Relaxed structures: amorphous Hf47Ti29Lu24 oxide

A learned potential made each cell by melting and quenching, and DFT then relaxed it at 0 K.

A cell of the glass, with its volume free (Hf16Lu8O64Ti10), relaxed in r2SCAN+rVV10:
98
Lattice="10.6341 0 0 0 10.6341 0 0 0 10.6341" pbc="T T T"
O 9.041 2.607 0.019
Hf 10.232 6.649 0.021
O 5.885 4.86 0.437
Hf 7.907 4.274 0.467
Hf 2.661 6.258 0.6
O 9.9 4.796 0.68
O 9.679 8.466 0.778
O 3.807 7.909 0.94
O 2.091 9.876 0.945
Hf 6.122 0.088 1.011
O 0.031 0.48 1.223
O 6.652 8.597 1.161
O 6.232 2.026 1.432
Ti 1.775 1.203 1.541
Hf 4.773 3.328 1.508
O 8.082 0.007 1.726
O 0.623 2.788 1.91
O 3.407 4.954 1.876
O 1.033 6.569 1.909
Lu 9.176 1.787 2.074
O 3.254 2.29 2.335
O 8.009 3.689 2.37
Hf 8.204 8.757 2.37
Hf 3.128 9.074 2.622
O 4.858 10.09 2.661
O 2.034 0.227 3.183
Lu 2.021 3.918 3.213
O 5.647 4.17 3.168
O 9.382 7.276 3.479
O 4.152 7.511 3.466
O 6.821 7.227 3.612
Ti 0.514 6.818 3.71
O 1.629 8.288 3.982
O 7.674 9.807 4.027
Ti 7.259 3.601 4.09
O 9.137 2.047 4.235
O 0.597 5.107 4.246
Hf 4.969 5.861 4.16
Lu 5.631 9.044 4.482
O 8.852 4.618 4.597
Ti 8.083 6.331 4.685
Ti 2.631 0.806 4.778
O 3.443 4.75 4.76
O 6.703 2.111 5.035
O 1.617 2.587 4.975
O 3.519 9.734 5.032
O 6.626 5.127 5.186
O 4.045 1.86 5.436
Hf 8.25 0.625 5.47
Hf 10.256 3.514 5.656
O 1.393 0.093 5.879
O 5.117 7.229 5.896
O 9.395 9.669 5.943
Hf 1.852 8.775 6.029
O 0.553 7.223 6.068
O 6.26 10.297 6.137
O 8.463 6.954 6.288
Hf 3.029 3.564 6.392
Ti 5.512 1.577 6.547
O 9.778 1.705 6.634
O 1.174 4.364 6.78
Ti 9.609 8.407 7.144
O 9.012 3.951 7.219
O 5.143 3.235 7.28
O 7.424 1.229 7.419
O 3.664 5.26 7.5
Ti 4.601 6.96 7.558
O 2.929 7.897 7.566
Lu 0.797 0.924 7.755
O 2.626 2.179 7.841
O 0.56 9.147 7.775
Lu 1.436 6.147 7.929
O 4.777 0.628 8.008
Lu 8.197 5.695 8.052
O 8.149 8.687 8.24
Hf 6.593 9.976 8.228
O 6.129 6.099 8.339
Hf 8.766 2.257 8.579
O 10.061 6.606 8.624
O 5.262 8.457 8.818
O 0.125 2.905 8.867
Hf 5.182 4.366 8.971
O 7.261 3.756 9.139
O 9.864 0.435 9.191
O 2.083 10.621 9.184
Ti 3.48 1.373 9.33
O 4.027 6.116 9.735
Lu 3.282 8.986 9.737
O 6.979 0.29 9.85
O 4.32 2.948 10.097
O 1.372 5.094 10.053
O 1.38 7.74 10.091
O 8.08 6.255 10.405
Hf 0.275 9.82 10.386
O 4.34 0.168 10.527
Ti 0.47 3.408 10.524
Lu 5.965 7.056 10.52
O 1.975 2.12 10.552

A cell of the glass, with its volume free (Hf16Lu8O64Ti10), relaxed in r2SCAN+rVV10:
98
Lattice="10.6261 0 0 0 10.6261 0 0 0 10.6261" pbc="T T T"
O 9.53 9.191 0.149
O 1.274 0.112 0.175
Hf 7.945 2.43 0.207
Ti 3.967 6.921 0.552
O 7.297 7.856 0.623
O 2.928 5.406 0.847
Hf 9.572 7.211 0.917
O 9.698 1.391 1.054
O 1.205 3.223 1.19
O 8.98 3.77 1.409
O 5.715 5.829 1.357
O 4.052 2.523 1.551
O 0.195 5.737 1.664
O 6.941 1.778 1.793
Hf 0.087 10.299 1.782
Ti 1.582 4.915 2.181
O 4.236 7.778 2.159
Ti 10.127 2.818 2.303
Lu 5.819 3.681 2.315
O 0.292 8.285 2.336
O 2.264 9.907 2.374
Hf 3.295 1 2.567
Hf 6.311 7.523 2.554
O 8.321 6.862 2.72
O 8.931 10.003 2.839
O 5.014 0.065 2.901
O 0.79 1.166 3.03
Hf 7.198 0.403 3.271
Hf 2.301 8.168 3.325
O 2.339 6.153 3.392
O 7.546 4.076 3.639
O 8.986 1.957 3.816
O 0.497 3.715 3.773
O 4.187 4.187 3.894
O 6.713 8.983 3.929
Lu 9.597 8.175 4.021
O 5.957 2.193 4.118
O 6.145 6.273 4.074
Ti 8.077 5.586 4.345
O 9.976 6.072 4.404
O 3.306 1.501 4.484
O 3.699 8.368 4.722
Hf 0.2 1.748 4.916
Lu 4.111 6.177 4.931
O 1.008 8.345 4.942
Ti 4.552 2.935 5.101
Lu 4.723 10.268 5.051
O 7.055 0.429 5.292
Hf 7.643 2.646 5.408
Hf 0.331 4.857 5.652
O 7.955 6.925 5.837
O 9.478 9.449 5.765
O 1.261 0.326 5.897
O 8.765 4.387 5.857
O 6.042 3.88 5.953
O 2.158 5.576 6.047
O 1.033 3 6.226
Lu 7.39 8.989 6.186
O 9.318 1.679 6.308
Ti 0.514 9.336 6.392
O 4.652 1.206 6.612
O 3.756 3.627 6.826
O 5.385 9.33 6.927
O 4.494 6.584 7.044
Lu 2.565 1.595 7.18
O 10.178 5.882 7.388
O 7.127 2.166 7.521
Ti 8.334 6.169 7.463
Ti 3.115 5.37 7.695
O 7.842 10.245 7.833
Hf 5.645 3.626 7.94
Ti 8.966 1.196 8.044
O 0.328 8.394 7.962
O 2.812 9.861 8.095
Hf 5.88 0.566 8.163
O 7.034 5.123 8.251
O 2.459 7.133 8.295
O 7.809 7.717 8.322
Hf 4.286 8.291 8.357
O 10.575 0.413 8.457
Ti 0.772 6.483 8.747
O 1.642 4.87 8.835
O 4.353 4.755 9.034
O 4.998 2.088 9.137
O 2.284 2.202 9.113
O 9.248 2.661 9.18
O 5.667 9.58 9.418
Hf 1.462 9.271 9.482
O 5.187 7.021 9.73
Hf 7.714 9.268 9.75
O 7.595 0.688 9.863
Lu 0.474 2 10.035
O 8.857 6.02 10.121
Hf 6.832 5.885 10.217
O 0.675 7.39 10.304
O 3.149 8.382 10.343
Lu 3.378 3.421 10.366
O 6.573 3.88 10.588

A cell of the glass, with its volume free (Hf16Lu8O64Ti10), relaxed in r2SCAN+rVV10:
98
Lattice="10.5214 0 0 0 10.5214 0 0 0 10.5214" pbc="T T T"
O 8.355 3.949 0.105
O 10.4 5.711 0.075
Hf 4.667 0.137 0.231
O 6.79 0.456 0.18
Ti 8.481 5.891 0.15
Hf 4.588 6.828 0.214
O 2.829 9.822 0.274
O 3.864 4.833 0.69
O 3.968 2.082 0.769
O 2.726 7.19 1.147
O 8.424 7.541 1.101
O 0.438 9.592 1.214
Lu 1.741 5.204 1.284
O 8.779 1.576 1.49
O 6.635 2.745 1.715
O 10.376 3.419 1.757
Hf 0.277 1.137 1.901
Ti 7.174 0.512 1.976
Ti 8.293 3.429 2.044
O 5.514 6.843 2.074
Hf 2.363 8.918 2.144
O 5.298 0.207 2.203
Lu 4.695 3.531 2.2
O 7.913 5.29 2.21
O 2.263 3.307 2.64
Ti 7.159 6.98 2.596
Lu 9.612 8.635 2.608
O 7.383 9.182 2.56
O 2.185 0.459 2.702
O 0.801 5.536 3.24
O 9.533 0.103 3.274
O 3.952 8.529 3.322
O 1.039 8.192 3.458
O 4.639 5.104 3.708
Ti 2.537 1.887 3.817
Ti 0.363 3.88 3.808
O 7.135 1.035 3.898
O 0.485 1.92 3.887
O 8.895 3.195 3.937
O 4.352 2.33 4.026
Lu 5.787 9.556 4.081
Ti 4.424 6.959 4.234
O 9.203 7.245 4.191
O 6.529 7.231 4.302
Ti 9.169 1.296 4.651
O 2.832 6.374 4.964
Hf 0.688 6.787 5.008
O 6.453 3.681 5.083
O 2.107 3.562 5.152
Ti 6.096 1.925 5.305
Hf 4.12 4.176 5.392
O 10.269 4.804 5.404
O 2.429 0.769 5.481
O 4.734 8.074 5.738
O 7.295 9.311 5.728
O 5.13 0.297 5.841
O 9.912 10.391 5.763
Hf 8.07 7.47 5.863
O 1.609 8.418 6.025
O 7.774 1.707 6.143
Ti 1.153 10.116 6.117
Hf 8.301 3.835 6.152
O 10.044 2.436 6.315
O 7.539 5.672 6.408
O 4.721 2.588 6.548
O 4.732 5.511 6.647
O 9.912 7.256 6.708
Hf 1.006 3.719 6.916
O 1.55 5.735 7.127
Hf 3.589 1.013 7.245
Lu 3.177 7.301 7.19
Hf 5.776 9.307 7.163
Lu 8.981 0.478 7.705
O 1.323 0.164 7.843
O 6.723 7.654 7.796
O 3.847 9.546 7.779
O 2.475 2.701 7.881
O 7.368 3.785 7.899
Hf 6.173 5.539 8.114
O 10.179 4.365 8.29
O 7.029 10.367 8.296
Hf 0.11 6.46 8.501
O 4.307 6.536 8.836
O 4.569 1.333 9.026
O 1.408 7.912 8.964
O 9.019 1.996 9.086
O 8.713 6.778 9.078
O 5.309 3.951 9.197
O 9.557 9.547 9.239
Lu 6.945 2.466 9.578
Hf 3.559 3.212 9.705
Lu 7.527 8.647 9.721
Hf 0.989 9.781 9.695
Hf 10.272 3.231 10.063
O 1.69 3.939 10.05
O 6.578 6.156 10.161
O 5.374 8.724 10.412
O 0.719 1.382 10.469

A cell of the glass, with its volume free (Hf16Lu8O64Ti10), relaxed in r2SCAN+rVV10:
98
Lattice="10.692 0 0 0 10.692 0 0 0 10.692" pbc="T T T"
Lu 0.723 0.329 0.086
Hf 9.41 7.919 0.14
O 7.373 1.491 0.2
O 4.749 1.416 0.251
Hf 3.033 2.721 0.298
O 0.487 6.43 0.307
O 3.662 8.795 0.39
O 3.677 5.969 0.533
O 8.221 6.378 0.762
O 9.603 4.026 0.945
O 0.512 8.97 0.934
O 6.088 9.78 0.931
O 6.424 4.798 0.995
O 1.514 3.77 1.315
O 2.46 0.897 1.373
Hf 4.172 10.478 1.454
Hf 7.827 10.603 1.57
Lu 6.104 2.647 1.737
Ti 4.788 5.495 1.817
O 8.485 8.639 1.824
O 10.077 0.426 2.018
O 4.103 3.643 1.972
Hf 8.309 4.934 2.204
O 7.91 1.761 2.741
O 5.245 1.017 2.788
O 6.106 6.867 2.832
Ti 0.385 9.446 2.876
Hf 2.263 4.066 3.154
O 1.34 7.907 3.169
Ti 9.843 1.784 3.289
O 6.788 4.071 3.309
O 3.57 5.723 3.303
Ti 7.593 7.791 3.312
O 4.201 9.54 3.315
O 8.95 6.399 3.382
O 7.098 9.836 3.543
O 0.89 2.42 3.602
O 9.33 3.666 3.725
O 9.746 8.97 3.947
Lu 3.303 7.73 3.998
O 1.34 10.467 4.054
O 0.911 5.158 4.205
Ti 5.463 10.612 4.245
O 3.203 2.915 4.576
Hf 7.536 2.871 4.721
O 9.229 1.132 4.849
Lu 0.057 7.156 4.785
Hf 1.926 1.318 5.099
O 6.055 1.637 5.097
O 7.614 7.694 5.199
Ti 10.417 4.202 5.326
Lu 8.417 9.776 5.508
O 3.859 0.55 5.602
O 4.677 7.762 5.633
O 6.077 4.078 5.803
O 2.084 7.644 5.878
Lu 6.194 6.217 5.96
O 6.28 9.981 5.956
Hf 4.562 2.866 6.066
O 0.793 3.024 6.127
O 8.745 3.577 6.159
O 10.066 8.378 6.423
O 10.154 5.689 6.451
O 1.548 0.834 6.994
Ti 3.483 7.486 7.045
O 4.447 5.897 7.262
Hf 4.993 10.533 7.259
O 3.175 3.632 7.403
O 7.569 5.837 7.573
O 8.717 9.979 7.643
O 4.993 1.806 7.728
Hf 9.197 7.111 7.785
Lu 0.373 9.845 7.759
Hf 1.479 2.724 8.094
Hf 8.657 3.943 8.117
O 4.274 8.88 8.094
O 7.873 2.007 8.244
O 2.581 6.89 8.748
O 10.467 3.483 8.9
O 6.274 10.602 8.88
Ti 8.493 0.398 9.01
O 10.29 0.819 8.984
Hf 3.785 5.22 9.069
O 10.479 8.048 9.051
O 9.342 5.597 9.285
Hf 6.066 2.124 9.41
O 7.071 4.015 9.366
O 7.805 7.752 9.392
O 1.721 9.643 9.396
O 2.1 1.624 9.612
O 2.035 4.23 9.648
O 5.543 6.452 9.624
Lu 5.7 8.661 9.849
O 4.602 3.564 9.874
Ti 7.206 5.808 9.933
Hf 1.943 7.942 10.36
O 8.856 9.999 10.534
Ti 0.22 4.668 10.553

A cell of the glass, with its volume free (Hf16Lu8O64Ti10), relaxed in r2SCAN+rVV10:
98
Lattice="10.6049 0 0 0 10.6049 0 0 0 10.6049" pbc="T T T"
Hf 9.007 4.618 0.044
O 8.584 0.22 0.149
Ti 7.239 1.586 0.356
Hf 5.021 9.567 0.396
O 2.551 6.926 0.514
Ti 1.623 10.342 0.619
O 7.426 3.427 0.729
O 5.519 1.006 0.816
O 6.911 9.119 0.818
Hf 0.515 7.483 0.893
O 4.891 5.702 0.987
O 7.853 5.931 1.226
O 10.264 3.479 1.315
O 2.607 3.932 1.695
Ti 6.38 4.876 1.665
O 9.464 8.202 1.739
Ti 3.173 5.702 1.784
Hf 4.037 2.11 1.857
O 2.423 0.87 2.041
O 1.47 9.063 2.005
Hf 8.378 9.802 2.133
O 10.283 0.265 2.212
O 7.8 1.337 2.207
O 4.34 9.079 2.158
O 5.514 3.401 2.398
O 1.163 6.254 2.545
Hf 9.699 2.156 2.647
O 6.368 5.465 3.425
O 6.922 8.87 3.352
Hf 1.232 10.48 3.54
O 3.604 5.456 3.612
O 5.604 0.78 3.749
O 0.727 2.132 3.802
O 3.727 2.754 3.864
O 8.504 3.081 4.003
Lu 1.891 3.935 3.966
O 9.198 6.456 4
Hf 5.003 9.43 3.975
O 8.549 0.125 4.139
Ti 0.431 6.882 4.113
Ti 5.109 4.186 4.219
Ti 7.283 1.623 4.376
Hf 7.33 7.171 4.354
O 0.363 8.748 4.481
O 3.037 10.225 4.582
O 2.31 7.379 5.025
O 5.229 7.611 4.958
O 6.005 2.884 5.126
O 0.605 5.294 5.05
Lu 9.076 4.684 5.421
O 0.499 0.294 5.537
Lu 4.25 1.421 5.601
O 7.234 5.829 5.795
Ti 3.737 6.732 5.838
O 8.246 8.418 5.76
O 2.46 3.092 5.973
O 4.617 4.96 6.002
O 5.423 10.18 6.026
Hf 9.121 10.284 6.048
O 8.016 1.414 6.157
Lu 1.807 9.139 6.281
Hf 1.039 1.858 6.74
O 10.334 3.376 6.714
O 7.798 3.806 7.09
O 2.618 0.369 7.209
O 2.464 5.887 7.207
O 9.564 6.23 7.151
O 3.876 8.056 7.256
O 10.398 8.994 7.356
Ti 8.824 7.818 7.542
O 4.572 2.353 7.624
Hf 6.595 5.306 7.613
Hf 5.883 9.192 7.643
Hf 3.392 4.027 7.677
O 9.997 0.943 7.79
Ti 8.691 2.458 7.848
O 7.929 9.818 7.812
O 6.894 7.358 7.903
Lu 0.454 5.099 8.104
O 1.98 2.523 8.411
O 4.847 5.168 8.597
Hf 3.605 1.079 8.868
O 5.295 10.534 8.951
O 7.573 1.973 9.153
O 9.905 3.509 9.192
Lu 3.495 6.726 9.167
O 7.678 5.351 9.299
Hf 9.768 10.116 9.286
O 2.29 4.767 9.359
O 8.977 8.161 9.398
O 5.181 8.008 9.72
O 0.688 9.001 10.135
O 0.647 0.935 10.242
O 3.133 10.114 10.221
O 10.507 5.944 10.256
Lu 7.226 7.337 10.264
O 3.443 2.274 10.516
Lu 1.394 3.094 10.491

A cell of the glass, with its volume free (Hf16Lu8O64Ti10), relaxed in r2SCAN+rVV10:
98
Lattice="10.6451 0 0 0 10.6451 0 0 0 10.6451" pbc="T T T"
O 2.713 9.267 0.361
O 8.796 2.456 0.606
O 5.216 9.128 0.972
Hf 7.169 10.167 1.05
O 0.386 4.008 1.145
Hf 2.66 4.629 1.117
O 6.551 6.262 1.083
Lu 1.357 7.756 1.163
Lu 10.546 1.343 1.336
Lu 5.32 2.408 1.259
Hf 8.855 4.15 1.725
O 9.146 10.367 1.652
O 4.412 4.24 2.027
Ti 3.87 9.775 2.008
O 3.68 0.952 2.195
O 7.045 3.795 2.429
O 6.369 0.912 2.487
O 2.118 3.104 2.591
O 2.082 5.972 2.565
O 7.34 8.773 2.606
Hf 5.843 5.43 2.73
O 0.193 8.239 2.85
O 2.647 8.586 2.856
O 1.117 0.428 2.973
O 9.818 2.722 3.041
O 4.871 7.221 3.044
O 9.494 5.473 3.213
Hf 9.21 9.201 3.282
Ti 2.365 1.672 3.682
Lu 0.748 4.37 3.724
O 4.805 9.766 3.688
Hf 3.192 6.784 4.126
O 8.777 0.358 4.157
Ti 1.417 9.393 4.245
Hf 6.212 8.367 4.277
Hf 5.535 0.843 4.446
O 6.885 6.252 4.393
Ti 8.878 2.09 4.505
O 4.055 2.297 4.599
O 4.553 5.178 4.637
O 7.046 2.328 4.861
Hf 8.808 5.961 5.039
O 8.297 8.197 5.002
O 10.476 9.572 5.036
O 2.365 0.15 5.074
O 2.097 5.307 5.137
O 1.543 2.809 5.16
O 6.732 10.128 5.322
O 9.381 3.872 5.415
O 2.256 8.098 5.381
O 4.804 7.775 5.741
Hf 3.399 3.899 5.815
O 10.364 6.722 5.932
Hf 8.706 10.035 6.155
O 9.182 1.506 6.36
Lu 5.753 5.961 6.378
O 4.542 0.396 6.501
Hf 7.314 3.08 6.721
O 5.477 3.829 6.845
O 7.776 5.296 6.757
Ti 2.728 0.396 6.9
Lu 0.022 3.079 7.141
O 3.81 5.782 7.315
Hf 3.29 7.747 7.293
O 1.315 1.382 7.581
Ti 10.541 7.211 7.644
O 9.943 9.139 7.567
O 6.766 1.559 7.834
O 3.037 3.281 7.753
O 2.254 9.522 7.776
O 7.476 9.57 7.753
O 1.575 7.146 8.128
O 10.245 5.288 8.218
O 8.573 3.383 8.36
Lu 5.492 10.465 8.39
O 4.644 8.397 8.679
Hf 8.121 5.462 8.842
O 6.199 6.094 8.809
O 8.926 7.257 8.792
O 3.477 0.733 8.897
Lu 4.575 4.461 9.008
Ti 8.689 9.176 9.077
Ti 2.346 2.164 9.158
O 0.723 3.24 9.249
Hf 7.643 2.033 9.648
Ti 1.685 9.919 9.665
O 8.595 0.202 9.865
Ti 0.177 4.79 10.025
O 6.273 3.478 10.083
O 0.277 8.928 10.167
O 1.267 0.932 10.347
O 7.259 8.642 10.261
O 6.101 0.827 10.43
O 3.356 3.163 10.442
Hf 5.51 7.356 10.418
O 9.032 5.182 10.629
O 1.435 5.943 10.554
O 4.007 5.947 10.589
